Relaxed point defects in SiPd2 (Fm-3m)

Each is one defect in a periodic cell, named by the atoms that it adds and removes. Nearby atoms may have rearranged, and its site needn't be the most stable one. Unless it was free, the lattice is the bulk crystal's, which may come from another functional.

One Pd vacancy (Pd31Si16), relaxed in r2SCAN:
47
Lattice="-5.6856 5.6856 -5.6856 5.6856 5.6856 -5.6856 5.6856 -5.6856 -5.6856" pbc="T T T"
Pd 4.272 4.272 -15.637
Si 5.688 2.849 -14.216
Si 2.849 5.688 -14.216
Pd 1.421 1.421 -12.769
Pd 4.257 1.423 -12.785
Pd 1.423 4.257 -12.785
Pd 4.26 4.26 -12.788
Si 5.68 0.002 -11.369
Si 0.002 5.68 -11.369
Si 0.028 0.028 -11.343
Si 2.815 2.815 -11.343
Pd 4.257 4.257 -9.951
Pd 1.421 -1.398 -9.95
Pd 4.257 -1.414 -9.948
Pd -1.398 1.421 -9.95
Pd 4.241 1.421 -9.95
Pd 7.107 1.421 -9.95
Pd 1.421 4.241 -9.95
Pd -1.414 4.257 -9.948
Pd 1.421 7.107 -9.95
Si 2.815 0.028 -8.556
Si 0.028 2.815 -8.556
Si 5.688 -2.845 -8.523
Si 5.68 2.841 -8.531
Si -2.845 5.688 -8.523
Si 2.841 5.68 -8.531
Pd 4.272 -4.266 -7.1
Pd 1.423 -1.414 -7.114
Pd 4.26 -1.417 -7.112
Pd -1.414 1.423 -7.114
Pd 1.421 1.421 -7.13
Pd 4.257 1.42 -7.114
Pd 7.107 1.421 -7.107
Pd -4.266 4.272 -7.1
Pd -1.417 4.26 -7.112
Pd 1.42 4.257 -7.114
Pd 4.269 4.269 -7.102
Pd 1.421 7.107 -7.107
Si 2.849 -2.845 -5.683
Si 0.002 0.002 -5.691
Si -2.845 2.849 -5.683
Si 2.841 2.841 -5.691
Pd 1.421 -1.421 -4.264
Pd -1.421 1.421 -4.264
Pd 1.421 1.421 -4.264
Pd 4.264 1.421 -4.264
Pd 1.421 4.264 -4.264
